Relaxed structures: Pnma Nb2C(100) on Cmcm TiSi2(010)

5 cells of Nb2C(100) on 6 of TiSi2(010), with [001] along [10-1]; the film is strained by +1.0% and −2.7% in the plane and +0.6% along its normal. The learned potential PET-MAD placed the film on the substrate, for up to three pairs of terminations. DFT then relaxed up to 6 Å on each side of the interface, with the rest of the substrate held and the rest of the film rigid, and the same atoms of each slab alone.

The interface (30 C, 60 Nb, 48 Si and 24 Ti atoms), relaxed in r2SCAN+rVV10:
162
Lattice="3.5224 3.5634 0 -10.5672 10.6902 0 0 0 43.2" pbc="T T F"
Si -1.761 4.452 7.196
Si 1.762 4.452 7.196
Si -5.283 8.015 7.196
Si -1.761 8.015 7.196
Si -8.805 11.579 7.196
Si -5.283 11.579 7.196
Ti 0 2.671 7.786
Ti -3.522 6.235 7.786
Ti 0 6.235 7.786
Ti -7.045 9.798 7.786
Ti -3.522 9.798 7.786
Ti -7.045 13.361 7.786
Si 0.002 0.893 9.738
Si -3.52 4.457 9.738
Si 0.002 4.457 9.738
Si -7.043 8.02 9.738
Si -3.52 8.02 9.738
Si -7.043 11.584 9.738
Si -1.76 2.675 9.76
Si 1.763 2.675 9.76
Si -5.282 6.238 9.76
Si -1.76 6.238 9.76
Si -8.805 9.802 9.76
Si -5.282 9.802 9.76
Ti -1.761 4.454 11.755
Ti 1.761 4.454 11.755
Ti -5.284 8.018 11.755
Ti -1.761 8.018 11.755
Ti -8.806 11.581 11.755
Ti -5.284 11.581 11.755
Si 0 2.673 12.327
Si -3.522 6.236 12.327
Si 0 6.236 12.327
Si -7.045 9.799 12.327
Si -3.522 9.799 12.327
Si -7.045 13.363 12.327
Si 0 0.891 13.903
Si -3.522 4.454 13.903
Si 0 4.454 13.903
Si -7.045 8.018 13.903
Si -3.522 8.018 13.903
Si -7.045 11.581 13.903
Ti -1.775 2.683 14.444
Ti -8.799 9.783 14.447
Ti 1.76 2.671 14.45
Ti -5.282 6.236 14.509
Ti -1.764 6.241 14.547
Ti -5.28 9.798 14.548
Si -0.023 2.665 16.408
Si 1.773 4.479 16.425
Si -8.821 11.561 16.409
Si -7.02 13.372 16.43
Si -1.785 4.431 16.527
Si -7.066 9.782 16.537
Si -3.522 6.231 16.574
Si 0.017 6.244 16.557
Si -5.291 8.016 16.573
Si -1.732 8.04 16.573
Si -3.5 9.823 16.577
Si -5.272 11.598 16.558
Si 1.806 2.72 18.308
Ti 0.032 4.316 18.343
Ti 0.041 0.95 18.401
Ti -7.187 11.618 18.355
Ti -3.532 8.001 18.466
Ti -3.383 4.558 18.695
Ti -6.951 8.131 18.677
Si -1.508 6.246 18.775
Si -5.289 10.034 18.779
Si -1.241 2.496 20.069
Si -5.21 6.311 20.11
Si -9.044 10.319 20.081
Nb 1.998 2.884 20.773
Nb -0.227 5.135 20.905
Nb -6.367 11.333 20.916
Nb -2.315 7.179 20.97
Nb -4.358 9.225 20.968
C 0.007 3.098 21.608
C -8.398 11.587 21.612
C -4.29 7.251 21.748
C -2.149 5.211 21.756
C -6.315 9.406 21.768
Nb 0.165 1.086 22.387
Nb -1.953 3.244 22.546
Nb -4.088 5.308 22.528
Nb -6.231 7.459 22.522
Nb -8.272 9.627 22.551
Nb 0.867 3.915 23.567
Nb -1.244 6.064 23.633
Nb -5.48 10.346 23.635
Nb -7.606 12.481 23.573
Nb -3.394 8.173 23.654
C 2.852 3.787 24.395
C 0.738 5.908 24.444
C -5.621 12.338 24.447
C -1.389 8.052 24.46
C -3.5 10.187 24.461
Nb -0.817 2.184 25.28
Nb -2.936 4.328 25.318
Nb -5.058 6.458 25.32
Nb -7.164 8.604 25.319
Nb -9.284 10.749 25.283
Nb 2.016 2.947 26.335
Nb -0.097 5.085 26.335
Nb -2.211 7.223 26.335
Nb -4.324 9.361 26.335
Nb -6.438 11.499 26.335
C 1.87 4.927 27.196
C -0.243 7.065 27.196
C -2.357 9.203 27.196
C -4.47 11.341 27.196
C -6.583 13.479 27.196
Nb 0.313 1.2 28.069
Nb -1.8 3.338 28.069
Nb -3.914 5.476 28.069
Nb -6.027 7.614 28.069
Nb -8.141 9.752 28.069
Nb 1.019 4.053 29.098
Nb -1.095 6.191 29.098
Nb -3.208 8.329 29.098
Nb -5.321 10.467 29.098
Nb -7.435 12.605 29.098
C 1.168 2.077 29.97
C -0.946 4.215 29.97
C -3.059 6.353 29.97
C -5.172 8.491 29.97
C -7.286 10.629 29.97
Nb -0.797 2.231 30.831
Nb -2.911 4.369 30.831
Nb -5.024 6.507 30.831
Nb -7.138 8.645 30.831
Nb -9.251 10.783 30.831
Nb 2.018 2.914 31.853
Nb -0.096 5.052 31.853
Nb -2.209 7.19 31.853
Nb -4.323 9.328 31.853
Nb -6.436 11.466 31.853
C 0.054 3.083 32.688
C -2.059 5.221 32.688
C -4.173 7.359 32.688
C -6.286 9.497 32.688
C -8.399 11.635 32.688
Nb 0.19 1.098 33.523
Nb -1.923 3.236 33.523
Nb -4.037 5.374 33.523
Nb -6.15 7.512 33.523
Nb -8.264 9.65 33.523
Nb 0.867 3.904 34.621
Nb -1.247 6.042 34.621
Nb -3.36 8.18 34.621
Nb -5.474 10.318 34.621
Nb -7.587 12.456 34.621
C 2.831 3.736 35.49
C 0.718 5.874 35.49
C -1.396 8.012 35.49
C -3.509 10.15 35.49
C -5.623 12.288 35.49
Nb -0.835 2.152 36.069
Nb -2.948 4.29 36.069
Nb -5.062 6.428 36.069
Nb -7.175 8.566 36.069
Nb -9.288 10.704 36.069

The strained slab of Pnma Nb2C(100) alone (30 C and 60 Nb atoms), relaxed in r2SCAN+rVV10:
90
Lattice="3.5224 3.5634 0 -10.5672 10.6902 0 0 0 28" pbc="T T F"
Nb 1.95 2.841 6.445
Nb -0.163 4.979 6.445
Nb -2.276 7.117 6.445
Nb -4.389 9.255 6.445
Nb -6.503 11.393 6.445
C -0.032 2.998 7.043
C -2.146 5.136 7.043
C -4.259 7.275 7.043
C -6.372 9.413 7.043
C -8.486 11.55 7.043
Nb 0.127 1.045 7.918
Nb -1.987 3.183 7.919
Nb -4.1 5.321 7.919
Nb -6.213 7.459 7.919
Nb -8.326 9.597 7.919
Nb 0.835 3.907 9.032
Nb -1.279 6.045 9.032
Nb -3.392 8.183 9.032
Nb -5.506 10.321 9.032
Nb -7.619 12.459 9.032
C 2.82 3.761 9.865
C 0.707 5.899 9.865
C -1.407 8.037 9.865
C -3.52 10.175 9.865
C -5.634 12.313 9.865
Nb -0.85 2.169 10.718
Nb -2.964 4.307 10.718
Nb -5.077 6.445 10.718
Nb -7.191 8.583 10.718
Nb -9.304 10.721 10.718
Nb 1.992 2.93 11.752
Nb -0.121 5.068 11.752
Nb -2.235 7.206 11.752
Nb -4.348 9.344 11.752
Nb -6.461 11.482 11.752
C 1.847 4.91 12.613
C -0.267 7.048 12.613
C -2.38 9.186 12.613
C -4.494 11.324 12.613
C -6.607 13.462 12.613
Nb 0.289 1.183 13.487
Nb -1.824 3.321 13.487
Nb -3.938 5.459 13.487
Nb -6.051 7.597 13.487
Nb -8.164 9.735 13.487
Nb 0.995 4.036 14.515
Nb -1.118 6.174 14.515
Nb -3.232 8.312 14.515
Nb -5.345 10.45 14.515
Nb -7.459 12.588 14.515
C 1.144 2.06 15.388
C -0.969 4.198 15.388
C -3.083 6.336 15.388
C -5.196 8.474 15.388
C -7.31 10.612 15.388
Nb -0.821 2.214 16.249
Nb -2.934 4.352 16.249
Nb -5.048 6.49 16.249
Nb -7.161 8.628 16.249
Nb -9.275 10.766 16.249
Nb 1.994 2.897 17.271
Nb -0.12 5.035 17.271
Nb -2.233 7.173 17.271
Nb -4.346 9.311 17.271
Nb -6.46 11.449 17.271
C 0.031 3.066 18.106
C -2.083 5.204 18.106
C -4.196 7.342 18.106
C -6.31 9.48 18.106
C -8.423 11.618 18.106
Nb 0.167 1.081 18.941
Nb -1.947 3.219 18.941
Nb -4.06 5.357 18.941
Nb -6.174 7.495 18.941
Nb -8.287 9.633 18.941
Nb 0.843 3.887 20.039
Nb -1.27 6.025 20.039
Nb -3.384 8.163 20.039
Nb -5.497 10.301 20.039
Nb -7.611 12.439 20.039
C 2.807 3.719 20.908
C 0.694 5.857 20.908
C -1.419 7.995 20.908
C -3.533 10.133 20.908
C -5.646 12.271 20.908
Nb -0.858 2.135 21.486
Nb -2.972 4.273 21.486
Nb -5.085 6.411 21.486
Nb -7.199 8.549 21.486
Nb -9.312 10.687 21.486

The interface (30 C, 60 Nb, 48 Si and 24 Ti atoms), relaxed in r2SCAN+rVV10:
162
Lattice="3.5224 3.5634 0 -10.5672 10.6902 0 0 0 43.2" pbc="T T F"
Si -0.004 0.892 7.413
Si -1.763 2.679 7.428
Si 1.759 2.679 7.428
Si -3.527 4.456 7.413
Si -0.005 4.456 7.413
Si -5.285 6.242 7.428
Si -1.763 6.242 7.428
Si -7.049 8.019 7.413
Si -3.527 8.019 7.413
Si -8.808 9.806 7.428
Si -5.286 9.806 7.428
Si -7.049 11.583 7.413
Ti -1.764 4.455 9.443
Ti 1.759 4.455 9.443
Ti -5.286 8.019 9.443
Ti -1.764 8.019 9.443
Ti -8.809 11.582 9.443
Ti -5.286 11.582 9.443
Si -0.003 2.674 9.929
Si -3.525 6.238 9.929
Si -0.003 6.238 9.929
Si -7.048 9.801 9.929
Si -3.525 9.801 9.929
Si -7.048 13.365 9.929
Si 0 0.89 11.547
Si -3.523 4.454 11.547
Si 0 4.454 11.547
Si -7.045 8.017 11.547
Si -3.523 8.017 11.547
Si -7.045 11.581 11.547
Ti -1.761 2.673 12.166
Ti 1.761 2.673 12.166
Ti -5.284 6.236 12.166
Ti -1.761 6.236 12.166
Ti -8.806 9.799 12.166
Ti -5.284 9.799 12.166
Si 1.73 4.446 14.145
Si -7.03 9.778 14.138
Si -8.825 11.563 14.104
Si -5.28 11.564 14.15
Si -7.068 13.338 14.126
Si -0.022 2.652 14.163
Si -1.75 4.457 14.164
Si -3.496 6.234 14.203
Si -0.004 6.235 14.192
Si -5.241 8.024 14.162
Si -1.747 8.018 14.199
Si -3.509 9.803 14.187
Ti 0.004 0.848 16.049
Ti -6.937 8.004 16.124
Ti -7.109 11.494 16.055
Ti -3.408 4.399 16.178
Ti -0.068 4.431 16.177
Ti -3.516 8.031 16.212
Si -8.901 9.634 16.543
Si -5.266 6.215 16.665
Si 1.703 2.7 16.773
Si -1.808 2.545 16.929
Si -1.63 6.394 17.246
Si -5.171 10.007 17.196
Si -8.736 11.386 18.067
Si -1.445 4.366 18.517
Si -5.2 7.981 18.468
Ti -7.389 9.387 18.471
Ti -3.846 5.712 18.577
Ti -0.088 2.024 18.677
Ti -7.106 13.287 18.665
Si 1.413 4.07 18.882
Ti 0.288 6.291 19.436
Ti -3.611 10.042 19.592
Si -1.8 7.86 20.196
Si -5.632 11.901 20.17
Nb -8.567 11.412 20.658
Nb -0.143 3.214 20.899
Nb -2.317 5.21 20.873
Nb -4.386 7.195 20.869
Nb -6.435 9.299 20.885
C 0.025 1.067 21.352
C -2.176 3.175 21.518
C -6.403 7.296 21.573
C -4.285 5.251 21.746
C -8.442 9.508 21.662
Nb -6.949 13.316 22.31
Nb 1.625 4.795 22.354
Nb -0.55 6.832 22.458
Nb -2.73 8.971 22.503
Nb -4.784 11.098 22.513
Nb 0.864 1.874 23.455
Nb -1.283 4.021 23.505
Nb -5.526 8.256 23.524
Nb -7.636 10.413 23.528
Nb -3.406 6.129 23.592
C 0.713 3.856 24.302
C -7.739 12.424 24.31
C -1.402 5.993 24.376
C -3.544 8.125 24.394
C -5.656 10.249 24.377
Nb 2.675 3.685 25.176
Nb 0.562 5.819 25.211
Nb -1.562 7.958 25.249
Nb -3.681 10.098 25.246
Nb -5.8 12.248 25.213
Nb -0.133 3.015 26.243
Nb -2.247 5.153 26.243
Nb -4.36 7.291 26.243
Nb -6.473 9.429 26.243
Nb -8.587 11.567 26.243
C 1.835 2.857 27.104
C -0.279 4.995 27.104
C -2.392 7.133 27.104
C -4.506 9.271 27.104
C -6.619 11.409 27.104
Nb 1.686 4.832 27.978
Nb -0.427 6.97 27.978
Nb -2.541 9.108 27.978
Nb -4.654 11.246 27.978
Nb -6.767 13.384 27.978
Nb 0.983 1.983 29.006
Nb -1.13 4.121 29.006
Nb -3.244 6.259 29.006
Nb -5.357 8.397 29.006
Nb -7.471 10.535 29.006
C -0.981 2.145 29.879
C -3.095 4.283 29.879
C -5.208 6.421 29.879
C -7.322 8.559 29.879
C -9.435 10.697 29.879
Nb 2.689 3.725 30.74
Nb 0.576 5.863 30.74
Nb -1.538 8.001 30.74
Nb -3.651 10.139 30.74
Nb -5.764 12.277 30.74
Nb -0.132 2.982 31.762
Nb -2.245 5.12 31.762
Nb -4.359 7.258 31.762
Nb -6.472 9.396 31.762
Nb -8.585 11.534 31.762
C 0.019 1.013 32.597
C -2.095 3.151 32.597
C -4.208 5.289 32.597
C -6.322 7.427 32.597
C -8.435 9.565 32.597
Nb 1.563 4.73 33.432
Nb -0.55 6.868 33.432
Nb -2.663 9.006 33.432
Nb -4.777 11.144 33.432
Nb -6.89 13.282 33.432
Nb 0.831 1.834 34.53
Nb -1.282 3.972 34.53
Nb -3.396 6.11 34.53
Nb -5.509 8.248 34.53
Nb -7.623 10.386 34.53
C 0.682 3.804 35.399
C -1.431 5.942 35.399
C -3.545 8.08 35.399
C -5.658 10.218 35.399
C -7.772 12.357 35.399
Nb 2.652 3.645 35.978
Nb 0.539 5.783 35.978
Nb -1.575 7.921 35.978
Nb -3.688 10.059 35.978
Nb -5.802 12.197 35.978

The interface (30 C, 60 Nb, 48 Si and 24 Ti atoms), relaxed in r2SCAN+rVV10:
162
Lattice="3.5224 3.5634 0 -10.5672 10.6902 0 0 0 43.2" pbc="T T F"
Si -1.761 4.452 7.192
Si 1.762 4.452 7.192
Si -5.283 8.015 7.192
Si -1.761 8.015 7.192
Si -8.805 11.579 7.192
Si -5.283 11.579 7.192
Ti 0 2.671 7.782
Ti -3.522 6.235 7.782
Ti 0 6.235 7.782
Ti -7.045 9.798 7.782
Ti -3.522 9.798 7.782
Ti -7.045 13.361 7.782
Si 0.002 0.893 9.734
Si -3.52 4.457 9.734
Si 0.002 4.457 9.734
Si -7.043 8.02 9.734
Si -3.52 8.02 9.734
Si -7.043 11.584 9.734
Si -1.76 2.675 9.756
Si 1.763 2.675 9.756
Si -5.282 6.238 9.756
Si -1.76 6.238 9.756
Si -8.805 9.802 9.756
Si -5.282 9.802 9.756
Ti -1.761 4.454 11.752
Ti 1.761 4.454 11.752
Ti -5.284 8.018 11.752
Ti -1.761 8.018 11.752
Ti -8.806 11.581 11.752
Ti -5.284 11.581 11.752
Si 0 2.673 12.324
Si -3.522 6.236 12.324
Si 0 6.236 12.324
Si -7.045 9.799 12.324
Si -3.522 9.799 12.324
Si -7.045 13.363 12.324
Si 0 0.891 13.9
Si -3.522 4.454 13.9
Si 0 4.454 13.9
Si -7.045 8.018 13.9
Si -3.522 8.018 13.9
Si -7.045 11.581 13.9
Ti -5.284 6.237 14.444
Ti -1.753 6.222 14.441
Ti -5.296 9.811 14.439
Ti -1.758 2.675 14.537
Ti 1.765 2.675 14.5
Ti -8.807 9.805 14.535
Si -3.493 6.251 16.419
Si -5.269 8.049 16.416
Si -1.77 8.003 16.404
Si -3.543 9.8 16.402
Si -1.746 4.472 16.542
Si -0.017 6.221 16.528
Si -7.029 9.812 16.545
Si -5.308 11.562 16.52
Si 0.028 2.702 16.561
Si 1.763 4.459 16.561
Si -8.775 11.61 16.557
Si -7.041 13.37 16.564
Ti -3.651 4.504 18.344
Si -5.227 6.297 18.293
Ti -7.008 7.889 18.336
Ti 0.011 0.9 18.45
Ti -3.469 8.088 18.391
Ti 0.081 4.534 18.643
Ti -6.944 11.672 18.655
Si -1.789 2.889 18.772
Si -8.578 9.789 18.771
Si 1.819 2.739 20.112
Si -2.024 6.755 20.082
Si -4.773 9.593 20.073
Nb -5.049 6.457 20.756
Nb -2.853 4.222 20.912
Nb -7.267 8.693 20.903
Nb -0.841 2.102 20.956
Nb -9.359 10.744 20.96
C -1.354 8.036 21.631
C -3.516 10.232 21.629
C 2.757 3.698 21.752
C 0.742 5.868 21.788
C -5.657 12.36 21.785
Nb -3.351 8.236 22.386
Nb 0.816 3.921 22.547
Nb -1.224 6.056 22.549
Nb -5.501 10.389 22.542
Nb -7.604 12.451 22.554
Nb 0.099 1.004 23.646
Nb -1.969 3.174 23.629
Nb -4.101 5.306 23.579
Nb -6.21 7.443 23.574
Nb -8.314 9.602 23.63
C -0.442 6.905 24.447
C -2.561 9.021 24.391
C -4.648 11.165 24.444
C 1.65 4.731 24.466
C -6.797 13.283 24.467
Nb 1.796 2.754 25.311
Nb -0.308 4.922 25.317
Nb -2.426 7.061 25.277
Nb -4.514 9.175 25.275
Nb -6.624 11.318 25.319
Nb -1 2.06 26.34
Nb -3.113 4.198 26.34
Nb -5.227 6.336 26.34
Nb -7.34 8.474 26.34
Nb -9.454 10.612 26.34
C 0.965 1.899 27.215
C -1.148 4.037 27.215
C -3.262 6.175 27.215
C -5.375 8.313 27.215
C -7.489 10.451 27.215
Nb 0.818 3.88 28.074
Nb -1.296 6.018 28.074
Nb -3.409 8.156 28.074
Nb -5.523 10.294 28.074
Nb -7.636 12.432 28.074
Nb 0.118 1.079 29.088
Nb -1.996 3.217 29.088
Nb -4.109 5.355 29.088
Nb -6.223 7.493 29.088
Nb -8.336 9.631 29.088
C -0.028 3.059 29.949
C -2.141 5.197 29.949
C -4.255 7.335 29.949
C -6.368 9.473 29.949
C -8.482 11.611 29.949
Nb 1.937 2.895 30.822
Nb -0.176 5.033 30.822
Nb -2.29 7.172 30.822
Nb -4.403 9.309 30.822
Nb -6.517 11.448 30.822
Nb -0.88 2.181 31.851
Nb -2.993 4.319 31.851
Nb -5.107 6.457 31.851
Nb -7.22 8.595 31.851
Nb -9.334 10.733 31.851
C 2.794 3.778 32.72
C 0.68 5.916 32.72
C -1.433 8.054 32.72
C -3.547 10.192 32.72
C -5.66 12.33 32.72
Nb 0.79 3.905 33.518
Nb -1.324 6.043 33.518
Nb -3.437 8.181 33.518
Nb -5.551 10.319 33.518
Nb -7.664 12.457 33.518
Nb 0.074 1.009 34.61
Nb -2.039 3.147 34.61
Nb -4.153 5.285 34.61
Nb -6.266 7.423 34.61
Nb -8.38 9.561 34.61
C 1.643 4.76 35.48
C -0.471 6.898 35.48
C -2.584 9.036 35.48
C -4.697 11.174 35.48
C -6.811 13.312 35.48
Nb 1.774 2.78 36.072
Nb -0.34 4.919 36.072
Nb -2.453 7.057 36.072
Nb -4.566 9.195 36.072
Nb -6.68 11.333 36.072

The strained slab of Pnma Nb2C(100) alone (30 C and 60 Nb atoms), relaxed in r2SCAN+rVV10:
90
Lattice="3.5224 3.5634 0 -10.5672 10.6902 0 0 0 28" pbc="T T F"
Nb -0.792 2.226 6.468
Nb -2.905 4.364 6.468
Nb -5.018 6.502 6.468
Nb -7.132 8.64 6.468
Nb -9.245 10.778 6.468
C 2.859 3.806 7.051
C 0.745 5.944 7.051
C -1.368 8.082 7.051
C -3.482 10.22 7.051
C -5.595 12.358 7.051
Nb 0.907 3.999 7.946
Nb -1.207 6.137 7.946
Nb -3.32 8.275 7.946
Nb -5.434 10.413 7.946
Nb -7.547 12.551 7.946
Nb 0.17 1.082 9.041
Nb -1.944 3.22 9.041
Nb -4.057 5.358 9.041
Nb -6.171 7.496 9.041
Nb -8.284 9.634 9.041
C 1.689 4.775 9.861
C -0.424 6.913 9.861
C -2.538 9.051 9.861
C -4.651 11.189 9.861
C -6.765 13.327 9.861
Nb 1.835 2.802 10.726
Nb -0.278 4.94 10.726
Nb -2.392 7.078 10.726
Nb -4.505 9.216 10.726
Nb -6.618 11.354 10.726
Nb -0.98 2.089 11.76
Nb -3.094 4.227 11.76
Nb -5.207 6.365 11.76
Nb -7.321 8.503 11.76
Nb -9.434 10.641 11.76
C 0.985 1.928 12.635
C -1.129 4.066 12.635
C -3.242 6.204 12.635
C -5.356 8.342 12.635
C -7.469 10.48 12.635
Nb 0.837 3.909 13.494
Nb -1.276 6.047 13.494
Nb -3.39 8.185 13.494
Nb -5.503 10.323 13.494
Nb -7.617 12.461 13.494
Nb 0.137 1.108 14.508
Nb -1.976 3.246 14.508
Nb -4.09 5.384 14.508
Nb -6.203 7.522 14.508
Nb -8.316 9.66 14.508
C -0.009 3.088 15.369
C -2.122 5.226 15.369
C -4.236 7.364 15.369
C -6.349 9.502 15.369
C -8.462 11.64 15.369
Nb 1.956 2.925 16.243
Nb -0.157 5.062 16.243
Nb -2.27 7.201 16.243
Nb -4.384 9.339 16.243
Nb -6.497 11.477 16.243
Nb -0.86 2.21 17.271
Nb -2.974 4.348 17.271
Nb -5.087 6.486 17.271
Nb -7.201 8.624 17.271
Nb -9.314 10.762 17.271
C 2.813 3.807 18.141
C 0.7 5.945 18.141
C -1.414 8.083 18.141
C -3.527 10.221 18.141
C -5.641 12.359 18.141
Nb 0.809 3.934 18.939
Nb -1.305 6.072 18.939
Nb -3.418 8.21 18.939
Nb -5.531 10.348 18.939
Nb -7.645 12.486 18.939
Nb 0.093 1.038 20.03
Nb -2.02 3.176 20.03
Nb -4.134 5.314 20.03
Nb -6.247 7.452 20.03
Nb -8.36 9.59 20.03
C 1.662 4.789 20.9
C -0.451 6.927 20.9
C -2.565 9.066 20.9
C -4.678 11.204 20.9
C -6.792 13.342 20.9
Nb 1.793 2.81 21.493
Nb -0.32 4.948 21.493
Nb -2.434 7.086 21.493
Nb -4.547 9.224 21.493
Nb -6.661 11.362 21.493
